Relaxed structures: Sb3Ru on amorphous HfSiO4

The learned potential PET-MAD made the oxide and the electrode by melting and quenching. DFT then relaxed the atoms toward forces of 0.1 eV/Å.

A periodic stack of oxide and electrode (Hf19O76Ru12Sb36Si19), relaxed in r2SCAN:
162
Lattice="10.5 0 0 0 10.5 0 0 0 27.8395" pbc="T T T"
O 9.483 3.485 0.029
Hf 3.234 8.266 0.133
O 6.66 7.274 0.308
O 0.338 1.196 0.471
Si 9.401 2.002 0.704
O 6.075 2.796 0.668
O 1.357 9.269 0.735
O 5.012 9.333 0.9
Hf 9.649 8.629 1.134
O 7.797 9.267 1.329
Hf 5.085 1.197 1.408
Si 6.372 8.48 1.364
O 9.623 6.781 1.535
O 2.989 6.894 1.462
O 3.039 1.206 1.881
O 4.976 5.302 1.879
O 8.928 1.957 2.206
O 8.023 4.803 2.169
Hf 1.36 0.085 2.365
Si 3.504 5.725 2.439
O 2.594 4.379 2.514
O 6.4 0.552 2.607
Hf 6.255 4.07 2.606
Si 9.134 5.797 2.74
O 9.979 9.913 2.654
O 6.214 7.838 2.835
O 4.863 2.573 2.979
Hf 8.203 0.409 3.415
Hf 2.941 2.678 3.383
O 10.408 5.251 3.525
O 2.241 9.304 3.508
O 1.159 1.499 3.838
O 3.599 6.291 3.934
O 8.46 6.772 3.921
Si 7.185 7.811 4.157
O 7.787 9.247 4.428
O 6.112 4.693 4.476
O 8.303 1.5 5.013
O 0.484 8.006 5.017
Si 1.84 8.874 5.038
O 2.906 2.281 5.344
Hf 10.443 6.125 5.341
O 6.309 7.21 5.355
Si 1.565 1.376 5.495
Si 3.169 6.374 5.493
O 9.066 4.259 5.728
O 1.784 5.606 5.794
Si 5.93 5.681 5.756
O 2.991 7.978 5.758
O 1.708 10.297 5.822
O 4.402 5.721 6.316
O 0.431 1.979 6.447
Hf 9.041 2.416 6.567
O 6.895 5.267 6.983
Si 8.491 5.013 7.137
O 9.395 6.336 7.072
Sb 6.156 1.992 8.033
O 8.747 3.767 8.126
Sb 3.48 1.086 8.542
Sb 3.808 8.759 8.707
Sb 8.207 0.428 9.389
Sb 7.701 8.079 9.551
Sb 1.664 5.826 9.699
Sb 5.569 3.997 10.059
Sb 1.328 9.15 10.068
Ru 3.874 10.339 10.941
Sb 9.674 5.397 11.008
Sb 5.305 8.072 11.242
Sb 3.289 2.411 11.282
Sb 6.229 0.631 11.61
Sb 10.04 2.133 11.584
Ru 1.266 4.038 11.798
Ru 1.077 7.195 12.027
Sb 9.116 8.286 12.107
Sb 7.356 3.246 12.177
Sb 3.293 5.776 12.17
Sb 2.512 9.314 12.86
Ru 5.268 9.589 13.454
Sb 7.684 6.37 14.173
Sb 0.953 3.802 14.423
Sb 0.475 7.027 14.604
Sb 7.704 9.662 14.6
Sb 4.783 1.263 14.807
Sb 3.929 7.17 14.76
Sb 1.234 0.271 14.968
Sb 8.166 2.682 15.122
Sb 4.652 4.111 15.693
Ru 9.508 4.981 15.757
Ru 3.604 9.597 15.777
Ru 6.03 8.107 15.896
Ru 8.922 7.818 16.09
Ru 2.011 5.608 16.23
Ru 1.125 8.665 16.656
Ru 6.916 3.869 17.163
Ru 4.602 1.948 17.322
Sb 7.222 6.396 17.388
Sb 9.547 9.906 17.559
Sb 9.489 3.039 17.658
Sb 2.334 3.406 17.672
Sb 3.347 7.543 17.74
Sb 5.469 9.925 17.653
Sb 0.049 6.442 17.868
Sb 2.478 0.063 18.113
Sb 4.942 4.158 18.914
Sb 6.695 1.97 19.033
O 7.258 6.941 19.348
O 6.808 9.362 20.513
Si 6.813 7.741 20.632
O 5.371 7.291 21.234
O 2.391 6.057 21.735
Hf 6.399 0.297 21.752
O 7.888 7.42 21.844
O 4.524 0.636 21.902
O 5.39 4.196 22.02
Hf 4.335 5.872 22.012
O 9.778 9.421 22.079
O 10.393 6.854 22.229
Si 9.25 7.937 22.45
O 2.088 10.461 22.645
O 7.063 2.046 22.657
Si 1.139 5.961 22.731
Si 3.372 0.884 22.995
O 0.713 4.441 22.991
Si 6.258 3.478 23.135
O 10.377 1.837 23.232
O 2.843 2.398 23.177
O 6.991 9.717 23.346
Hf 0.338 10.381 23.421
O 7.664 4.227 23.552
O 4.235 6.159 23.918
Hf 8.678 2.599 23.982
O 9.01 8.15 24.144
O 1.466 6.589 24.237
Hf 1.384 3.119 24.292
O 4.021 0.402 24.443
O 5.415 3.149 24.463
Si 7.457 8.76 24.549
O 6.693 7.423 24.948
O 0.951 9.284 24.972
O 9.796 3.575 25.33
O 9.699 0.629 25.416
O 7.455 1.87 25.497
Hf 3.17 5.982 25.543
O 2.264 4.261 25.567
O 1.907 1.422 25.653
Hf 0.205 7.435 25.659
Si 3.439 0.791 25.887
O 7.512 9.698 25.89
Si 8.249 0.601 26.162
Hf 5.826 3.141 26.427
O 7.464 4.561 26.511
O 4.828 4.863 26.488
O 9.671 5.923 26.452
Hf 6.202 6.381 26.528
Si 9.124 4.419 26.59
O 4.4 7.345 26.628
O 1.871 7.235 26.705
O 4.5 1.577 26.831
O 2.942 10.024 26.787
Hf 0.862 10.392 26.763
O 9.936 8.842 26.988
O 8.376 0.999 27.703

A periodic stack of oxide and electrode (Hf19O76Ru12Sb36Si19), relaxed in r2SCAN:
162
Lattice="10.5 0 0 0 10.5 0 0 0 27.2715" pbc="T T T"
O 1.535 4.356 0.208
O 5.256 0.696 0.285
O 9.018 0.868 0.298
O 2.656 10.31 0.27
O 4.033 5.151 0.367
O 1.9 7.378 0.37
O 3.464 2.523 0.791
O 7.674 8.649 0.849
Si 2.936 4.098 0.915
Hf 5.887 9.329 0.908
Hf 1.331 9.2 1.112
O 10.055 2.969 1.479
Hf 8.742 7.135 1.46
Si 9.785 1.398 1.614
O 5.979 3.678 1.806
Hf 5.125 1.97 1.911
O 9.728 5.341 1.941
O 0.614 0.55 1.997
O 7.091 6.154 2.051
O 6.514 0.465 2.432
O 2.889 4.3 2.518
O 10.162 8.327 2.475
O 4.974 8.581 2.51
Si 6.583 4.832 2.812
O 8.901 1.37 3.006
O 2.622 9.669 3.044
Hf 9.731 3.981 3.421
O 7.801 4.051 3.518
Si 7.666 0.44 3.575
O 4.325 1.822 3.727
Si 3.93 8.851 3.657
O 8.185 9.424 3.829
O 1.224 2.725 3.919
Si 2.135 4.123 3.908
O 5.453 5.198 3.937
Hf 1.579 0.659 3.985
O 0.992 5.271 4.048
Si 9.693 8.816 3.98
O 3.324 7.571 4.454
O 0.125 10.008 4.522
O 4.622 9.777 4.838
O 7.128 1.125 4.926
O 9.673 7.512 4.921
O 3.221 4.19 5.084
Si 4.737 4.787 5.326
Hf 5.348 1.705 5.433
O 9.623 4.397 5.421
O 2.442 0.292 5.718
Hf 0.063 6.018 5.814
O 5.518 3.558 6.024
Si 3.296 7.157 6.046
Si 3.762 10.013 6.247
O 4.522 6.102 6.264
O 1.88 6.537 6.44
O 3.548 8.548 6.897
O 4.689 0.606 6.976
Sb 10.088 0.397 7.591
Sb 8.874 6.373 8.515
Sb 7.367 9.216 8.489
Sb 8.6 3.021 8.678
Sb 0.195 8.687 9.428
Sb 0.659 4.442 9.454
Sb 6.23 1.559 9.804
Sb 0.949 1.18 9.905
Ru 8.746 0.518 9.964
Sb 3.734 9.079 10.103
Ru 8.238 7.852 10.636
Ru 8.733 4.935 10.737
Sb 5.709 6.992 10.761
Ru 6.218 9.707 10.799
Sb 6.362 3.844 11.483
Sb 9.345 2.563 11.72
Sb 2.375 4.338 11.968
Sb 10.318 6.692 12.114
Sb 8.466 9.8 12.355
Sb 2.504 8.883 12.793
Sb 5.049 10.289 13.004
Ru 6.622 7.953 13.091
Sb 7.907 5.638 13.358
Ru 2.073 6.453 13.504
Sb 0.706 0.512 13.61
Sb 4.676 6.171 13.856
Sb 3.875 2.36 13.961
Sb 7.766 1.983 14.21
Ru 5.93 3.875 14.152
Sb 0.748 4.048 14.399
Ru 10.082 6.45 14.902
Ru 4.27 8.58 14.918
Sb 8.092 8.079 15.284
Ru 8.625 4.136 15.438
Ru 1.801 1.998 15.652
Sb 6.246 10.441 15.846
Sb 1.778 7.487 15.937
Sb 0.133 10.333 16.294
Sb 3.216 10.436 16.509
Ru 4.704 2.267 16.564
Sb 6.362 4.259 16.725
Sb 5.283 7.354 17.102
Sb 10.034 2.652 17.212
Sb 9.731 5.621 17.354
Sb 2.732 3.51 17.528
Sb 2.75 6.284 18.283
Sb 6.157 1.071 18.436
Sb 4.286 9.428 18.998
O 0.41 1.241 20.308
O 1.116 9.089 20.483
O 10.34 3.915 20.691
O 4.962 3.117 20.984
O 9.97 6.542 21.007
O 7.817 4.862 21.076
Si 0.544 10.404 21.207
Si 0.581 2.59 21.258
O 2.224 2.806 21.306
Si 9.39 5.071 21.392
Si 3.738 2.487 21.838
O 9.644 9.656 21.779
Hf 6.092 4.464 21.978
Hf 0.629 7.802 21.973
O 3.929 0.901 22.112
O 4.876 5.958 22.192
O 2.662 8.309 22.442
O 1.399 0.155 22.613
O 10.305 2.091 22.601
O 1.523 6.068 22.894
O 9.636 4.961 23.01
O 4.012 3.285 23.264
Hf 3.489 6.731 23.349
O 7.128 0.204 23.418
Hf 3.327 10.027 23.371
Hf 8.734 9.503 23.51
O 1.354 3.627 23.743
O 7.51 7.935 23.699
O 6.79 4.205 23.773
Si 0.571 5.002 23.756
O 10.345 8.158 23.904
O 4.797 8.329 23.945
Hf 0.842 1.738 24.283
Si 6.24 8.006 24.698
O 4.827 0.564 24.792
Si 3.676 3.649 24.815
O 2.28 0.271 24.891
O 9.596 0.338 24.855
Si 6.437 0.374 24.857
O 3.549 5.28 24.889
O 2.439 7.562 25.09
O 0.333 5.493 25.284
O 2.583 2.637 25.482
O 6.047 6.583 25.486
Hf 6.515 4.593 25.63
O 6.625 9.38 25.607
O 7.359 1.465 25.682
O 4.988 3.282 25.733
O 10.067 2.543 25.816
Hf 0.511 7.571 25.779
Si 8.961 1.342 26.012
Hf 3.566 1.082 26.418
O 8.111 4.241 26.641
Hf 3.533 6.801 26.658
O 0.123 9.155 26.877
O 9.583 6.615 27.024
O 4.691 8.25 27.076
Hf 10.044 4.538 27.207

A periodic stack of oxide and electrode (Hf19O76Ru12Sb36Si19), relaxed in r2SCAN:
162
Lattice="10.5 0 0 0 10.5 0 0 0 26.9927" pbc="T T T"
O 5.47 9.823 0.092
Hf 1.096 2.407 0.23
O 3.084 5.697 0.442
O 9.693 2.138 0.51
Hf 10.056 6.578 0.692
Si 1.969 9.252 0.84
O 1.008 7.964 0.911
O 7.951 10.038 1.032
O 5.287 7.393 1.202
Si 4.962 8.971 1.389
O 1.179 0.065 1.531
O 8.623 7.424 1.57
O 3.369 9.08 1.675
O 2.038 2.795 1.946
O 7.501 3.104 1.997
O 0.069 5.201 2.046
Hf 4.186 6.002 1.962
O 4.636 3.829 2.079
Si 3.412 2.777 2.716
Si 6.185 3.753 2.698
Hf 8.05 8.938 2.742
O 5.856 9.448 2.654
O 4.21 1.398 2.806
O 6.312 5.368 2.955
Si 0.495 0.066 3.085
O 9.905 9.397 3.218
O 10.228 1.463 3.37
O 3.067 6.658 3.401
Si 10.345 5.265 3.633
Hf 8.447 2.117 3.839
O 7.514 0.401 3.896
Hf 5.427 0.474 4.048
O 8.748 5.101 3.963
O 6.211 2.884 4.057
O 7.466 7.492 4.131
O 1.713 10.375 4.138
O 3.197 3.502 4.15
Si 7.331 5.92 4.233
O 0.493 6.645 4.2
O 0.574 4.035 4.441
Si 2.049 6.813 4.662
O 4.208 9.638 4.74
Si 2.025 3.974 5.189
Si 2.689 9.722 5.272
O 6.651 5.204 5.518
O 2.203 8.172 5.505
O 2.364 5.514 5.612
O 8.227 2.585 5.693
O 5.165 1.496 5.851
Hf 6.412 3.314 6.187
O 2.158 2.991 6.444
O 2.716 0.134 6.604
Hf 3.659 1.879 7.12
O 4.928 3.368 7.527
Sb 6.398 7.862 8.189
Sb 8.95 9.32 8.152
Sb 0.213 6.689 8.26
Sb 3.174 6.355 8.368
Sb 7.658 1.31 8.651
Sb 7.782 4.836 8.87
Sb 4.573 0.019 9.498
Sb 1.923 4.085 9.734
Sb 1.042 0.098 9.879
Ru 4.583 8.047 10.102
Ru 7.011 9.698 10.195
Ru 9.958 5.267 10.349
Ru 10.138 8.355 10.334
Sb 9.477 2.675 10.506
Ru 7.205 6.791 10.485
Sb 2.12 7.749 10.741
Sb 5.141 5.323 11.029
Ru 7.453 4.126 11.432
Sb 6.332 1.702 11.782
Sb 8.977 10.033 11.964
Sb 5.877 8.472 12.271
Sb 2.579 0.465 12.412
Sb 1.5 4.974 12.435
Sb 9.083 6.632 12.352
Ru 3.574 6.7 12.82
Ru 8.753 1.966 12.907
Ru 6.577 6.187 13.377
Sb 0.741 2.266 13.589
Sb 4.643 4.41 13.906
Sb 1.752 8.54 13.892
Ru 9.615 8.523 14.114
Sb 8.039 4.01 14.279
Sb 4.952 0.783 14.381
Ru 6.455 9.126 14.744
Sb 8.466 0.289 14.866
Sb 4.586 7.184 15.264
Sb 7.893 7.165 15.585
Ru 6.259 5.063 15.962
Sb 10.076 4.636 16.429
Sb 1.247 2.223 16.45
Sb 2.673 9.633 16.506
Sb 10.454 8.514 16.818
Sb 5.678 2.503 16.91
Sb 6.173 9.655 17.284
Sb 9.402 0.69 17.512
Sb 4.034 4.776 17.565
Sb 7.846 3.94 18.148
Sb 6.27 6.465 18.317
O 1.376 5.419 20.139
O 0.583 8.35 20.172
Si 0.69 6.791 20.652
O 3.453 0.448 20.756
O 9.639 6.36 20.829
O 8.813 9.697 20.824
O 6.163 10.036 20.784
O 0.783 0.241 21.13
O 1.95 2.678 21.205
Si 10.375 9.396 21.248
O 6.466 4.886 21.427
Si 4.639 10.033 21.432
Si 2.126 1.095 21.467
O 4.199 8.489 21.497
Si 7.42 9.298 21.546
O 7.234 7.693 21.781
Hf 8.096 5.807 21.884
Hf 1.705 4.54 21.989
O 1.654 6.923 22.032
O 3.548 5.203 22.146
O 8.908 4.073 22.632
O 10.25 8.712 22.721
O 8.125 1.413 22.82
O 4.808 0.188 22.911
Hf 5.242 4.492 22.919
Hf 3.673 7.314 23.001
O 2.326 0.977 23.138
O 7.238 9.636 23.16
O 0.052 2.203 23.296
Si 8.991 2.617 23.32
O 6.042 2.802 23.373
O 0.388 5.447 23.451
O 5.435 6.374 23.581
O 2.327 8.833 23.65
Hf 6.446 0.993 23.883
O 2.192 3.522 23.882
O 8.091 6.274 23.914
Hf 0.8 7.481 23.916
Si 1.474 2.083 24.03
Hf 6.728 7.892 24.103
O 4.794 8.615 24.412
O 2.566 6.481 24.564
Hf 3.439 10.123 24.7
Hf 9.458 5.067 24.846
O 8.683 3.087 24.893
O 4.526 4.198 24.967
O 4.616 1.347 25.161
O 1.425 1.404 25.473
O 10.265 6.844 25.586
Hf 2.656 4.839 25.706
O 7.304 0.77 25.752
O 7.384 8.609 25.786
Si 4.662 2.815 25.899
O 0.79 4.162 26.182
O 2.473 9.605 26.338
O 3.23 2.986 26.648
O 6.024 2.997 26.724
Si 7.091 9.94 26.69
O 8.694 4.916 26.758
Hf 8.052 2.992 26.893

A periodic stack of oxide and electrode (Hf19O76Ru12Sb36Si19), relaxed in r2SCAN:
162
Lattice="10.5 0 0 0 10.5 0 0 0 27.095" pbc="T T T"
O 9.134 2.624 0.128
O 3.678 3.78 0.159
O 3.277 0.105 0.524
Si 0.113 2.135 0.494
O 9.555 7.061 0.478
O 0.067 0.506 0.684
Hf 4.719 2.01 0.682
O 6.45 2.953 0.657
O 1.521 5.214 0.892
Si 7.965 3.22 1.074
O 8.243 4.775 1.246
Hf 0.758 6.971 1.305
O 6.786 7.86 1.343
O 9.273 9.187 1.81
O 1.415 9.089 1.851
Si 2.991 9.773 1.898
O 5.869 0.727 1.965
O 0.603 2.713 1.952
O 3.67 5.808 2.037
Si 0.053 10.092 2.037
O 4.104 8.652 2.094
Hf 2.467 3.918 2.217
Hf 8.255 6.5 2.164
O 3.58 2.396 2.253
O 8.205 2.279 2.502
O 10.129 6.416 2.944
Si 6.803 1.479 3.048
O 2.873 0.2 3.192
Hf 5.727 8.68 3.285
O 0.092 0.425 3.409
O 7.405 5.427 3.635
Si 3.665 6.143 3.655
O 7.704 7.999 3.769
Hf 10.255 2.544 3.929
O 1.172 4.098 3.859
O 7.335 0.223 3.967
O 6.111 2.592 3.957
O 2.155 6.717 3.961
O 4.931 7.039 4.062
O 3.619 4.564 4.161
O 4.888 9.839 4.61
Si 3.548 0.236 4.681
O 9.39 4.199 4.824
Hf 0.491 5.874 4.806
O 10.217 8.502 4.925
Si 7.996 5.058 5.059
Si 8.644 8.094 5.087
O 3.842 1.738 5.202
O 1.077 1.976 5.312
O 9.217 1.085 5.503
Hf 0.494 10.381 5.513
Si 7.76 0.345 5.561
Hf 2.566 3.511 5.645
O 8.806 6.5 5.613
O 2.389 10.044 5.589
Hf 5.661 2.82 5.866
O 7.949 9.265 6.014
O 6.993 4.337 6.062
O 1.411 5.014 6.283
O 6.701 1.195 6.412
O 4.117 3.687 6.793
Sb 3.897 8.351 7.975
Sb 0.118 9.077 8.199
Sb 1.712 6.838 9.011
Sb 6.423 7.442 8.98
Sb 4.202 0.999 9.199
Sb 1.088 1.329 9.277
Sb 7.363 10.183 9.43
Ru 2.334 9.534 9.784
Ru 9.929 10.115 10.53
Sb 8.513 2.124 10.976
Sb 2.681 3.917 11.121
Sb 5.751 3.629 11.222
Ru 5.878 0.989 11.31
Ru 2.816 1.321 11.432
Sb 0.804 8.147 11.489
Sb 4.309 9.307 11.506
Sb 6.689 6.634 11.677
Sb 7.964 10.035 12.428
Sb 0.549 0.909 12.593
Sb 0.843 5.432 13.024
Ru 4.79 7.449 13.351
Sb 4.306 4.921 13.531
Sb 4.184 1.224 13.637
Sb 8.458 4.39 13.634
Ru 8.838 1.807 13.664
Ru 6.125 3.061 13.867
Sb 2.488 8.589 14.073
Sb 6.856 8.225 14.724
Ru 2.426 6.122 14.885
Ru 6.446 5.608 15.043
Sb 6.848 0.961 15.267
Ru 4.666 9.659 15.394
Sb 10.362 1.987 15.779
Sb 2.256 3.692 16.005
Ru 8.115 3.393 16.086
Ru 4.21 1.883 16.195
Sb 4.558 7.088 16.358
Sb 8.612 6.036 16.568
Sb 2.252 10.468 16.634
Sb 5.705 3.85 16.878
Sb 1.021 6.897 16.953
Sb 8.278 0.994 17.776
Sb 5.336 0.038 17.907
Sb 1.428 4.532 18.636
Sb 3.127 1.645 18.712
Sb 8.97 3.765 18.674
Sb 5.078 5.746 18.964
Sb 7.804 6.395 19.304
O 0.035 8.383 20.198
O 8.277 9.858 20.682
O 6.658 1.413 20.826
O 4.768 3.286 20.985
Si 9.74 9.458 21.157
Si 0.611 7.555 21.521
Si 7.096 0.051 21.575
Si 6.115 2.71 21.649
O 0.468 5.983 21.553
O 5.857 9.492 21.629
O 0.17 0.135 21.69
O 1.68 3.356 21.749
O 7.308 3.771 21.925
O 1.882 8.32 22.099
O 3.116 0.81 22.359
Hf 3.41 2.773 22.433
O 9.78 8.275 22.428
O 3.219 5.182 22.772
O 4.626 7.48 22.912
Hf 1.677 10.209 22.925
Hf 1.164 4.763 23.005
Si 5.732 8.66 23.02
O 7.622 0.363 23.066
O 5.54 2.277 23.151
O 7.162 8.009 23.336
Si 4.276 6.056 23.593
Hf 7.313 4.323 23.816
O 5.581 5.255 24.042
O 8.751 5.617 24.034
O 0.13 3.483 24.167
Hf 8.858 7.539 24.172
O 5.272 9.75 24.168
O 2.626 3.155 24.321
O 0.905 6.637 24.302
O 1.152 0.918 24.433
Hf 6.679 1.073 24.7
O 2.437 8.966 24.695
Si 1.22 2.481 24.828
O 7.502 2.808 24.982
O 3.431 6.449 25.009
Si 2.027 7.423 25.113
O 9.837 8.805 25.394
Hf 3.974 9.903 25.743
O 4.884 1.187 25.869
O 7.47 7.691 25.984
O 7.573 0.049 26.178
O 1.173 2.531 26.468
O 4.967 8.503 26.578
O 2.051 7.395 26.755
Si 6.166 7.486 26.941
Hf 8.684 9.127 26.887
O 5.528 6.024 26.972
Hf 3.588 5.682 27.075

A periodic stack of oxide and electrode (Hf19O76Ru12Sb36Si19), relaxed in r2SCAN:
162
Lattice="10.5 0 0 0 10.5 0 0 0 28.2693" pbc="T T T"
Hf 8.589 5.2 0.138
O 1.568 9.19 0.246
O 10.167 2.093 0.406
O 4.416 7.673 0.55
O 7.185 3.904 0.636
Si 5.882 3.009 0.936
O 4.444 3.876 1.089
O 9.466 9.771 1.274
Hf 1.084 5.904 1.542
O 7.685 6.484 1.593
O 3.194 5.814 1.823
Hf 7.926 8.461 1.767
Si 1.827 9.196 1.846
Hf 9.967 1.113 2.038
O 9.861 4.97 1.991
O 6.114 9.101 2.002
Si 4.676 8.325 2.062
O 1.853 3.782 2.33
O 0.987 7.871 2.317
O 3.354 9.225 2.324
O 5.962 2.27 2.356
Si 3.411 4.281 2.351
O 1.174 0.035 2.544
O 8.206 1.097 2.844
O 4.797 7.267 3.255
O 8.933 7.785 3.444
Si 7.143 2.151 3.474
Hf 8.095 5.593 3.523
O 7.82 3.622 3.635
O 1.383 5.902 3.663
O 0.184 2.043 3.787
O 4.103 4.017 3.761
Hf 0.562 4.082 4.028
Hf 0.205 7.381 4.345
Hf 1.507 0.64 4.553
O 3.331 1.112 4.556
O 9.697 5.479 4.73
O 1.575 9.031 4.672
O 6.54 1.526 4.826
O 6.793 6.227 4.777
Hf 5.104 7.087 5.196
O 1.969 3.741 5.327
Si 3.571 4.131 5.341
O 4.674 9.161 5.352
O 3.85 5.667 5.732
Hf 4.857 1.194 5.761
O 4.386 3.05 6.215
O 0.253 7.847 6.317
O 0.975 0.135 6.412
Si 1.348 9.044 6.37
Si 4.326 9.105 6.965
O 2.733 8.735 7.153
O 4.698 0.102 7.447
O 5.215 7.786 7.353
Sb 7.521 7.975 7.706
Sb 8.056 5.193 8.066
Sb 0.146 5.86 9.299
Sb 10.183 9.017 9.352
Sb 9.465 1.51 10.036
Ru 8.326 7.079 9.974
Sb 1.12 3.161 10.372
Sb 6.879 5.135 10.846
Sb 3.578 9.95 11.19
Ru 0.901 10.249 11.286
Sb 6.899 8.622 11.508
Sb 1.163 7.594 11.654
Sb 4.104 7.147 11.931
Sb 5.99 1.265 11.998
Sb 3.968 3.244 12.51
Ru 10.353 2.191 12.612
Sb 9.168 10.371 12.636
Sb 8.509 6.705 12.84
Sb 2.142 1.113 13.263
Sb 0.715 4.479 13.424
Ru 2.384 9.055 13.535
Sb 8.158 3.067 13.75
Ru 0.337 6.939 14.083
Sb 6.586 0.09 14.693
Sb 3.082 5.982 14.708
Sb 0.279 9.384 15.061
Ru 9.107 0.909 15.165
Sb 6.725 5.659 15.249
Sb 4.303 2.8 15.351
Sb 4.202 8.972 15.391
Sb 0.456 2.506 15.751
Ru 0.87 5.022 16.108
Ru 1.989 7.776 16.195
Ru 8.468 3.982 16.345
Sb 9.517 6.797 16.483
Ru 4.864 6.72 16.651
Ru 5.003 0.781 16.807
Sb 7.421 1.803 17.188
Ru 2.598 2.596 17.194
Sb 6.353 8.735 17.564
Sb 2.534 10.304 17.622
Sb 2.836 5.433 17.847
Sb 9.376 10.365 17.792
Sb 6.496 5.028 18.133
Sb 10.037 4.494 18.438
Sb 4.606 2.629 18.89
Sb 0.625 1.844 19.06
Sb 4.745 10.139 19.403
O 8.633 7.416 20.615
O 5.362 5.884 21.123
Hf 7.348 5.965 21.108
O 10.449 9.42 21.099
O 8.157 4.216 21.442
Si 9.555 8.204 21.685
O 2.131 1.325 21.983
Hf 0.351 0.548 22.139
O 9.59 2.035 22.242
O 4.734 0.804 22.308
O 3.881 3.351 22.278
O 2.286 5.944 22.414
Si 9.194 3.58 22.508
O 0.044 4.48 22.52
Hf 4.113 5.273 22.453
O 10.471 7.144 22.512
Si 3.519 1.819 22.58
O 8.598 8.957 22.802
Si 0.784 5.843 22.998
O 7.373 6.681 22.959
O 6.082 8.956 23.636
Si 7.483 8.128 23.653
O 0.613 10.194 23.92
Hf 5.517 0.255 24.034
O 8.461 3.634 23.97
O 7.138 1.283 24.055
O 5.054 5.597 24.16
O 3.479 1.616 24.259
O 0.864 5.77 24.624
Si 7.513 2.651 24.831
O 6.072 3.337 25.167
O 3.437 4.008 25.245
O 7.978 8.075 25.215
Si 5 4.541 25.366
Si 0.997 9.703 25.387
Si 2.823 2.529 25.462
O 1.227 2.563 25.481
O 2.585 9.63 25.656
O 5.116 0.182 26.037
O 0.418 8.214 25.966
O 8.357 2.27 26.161
O 0.115 0.103 26.516
Hf 0.939 6.194 26.494
O 5.706 8.021 26.543
Si 7.274 7.697 26.625
Hf 10.192 2.462 26.747
O 2.871 7.039 26.739
O 3.365 1.997 26.886
O 5.135 5.061 26.877
O 7.666 6.179 27.007
Hf 3.942 8.85 26.951
O 10.019 4.481 27.073
Si 4.594 1.043 27.33
O 8.071 8.559 27.834
Hf 10.18 9.001 27.765
O 5.727 1.955 28.005
O 1.909 5.154 28.028
Hf 3.83 5.846 28.087
O 10.352 6.892 28.237
O 4.08 10.346 28.257
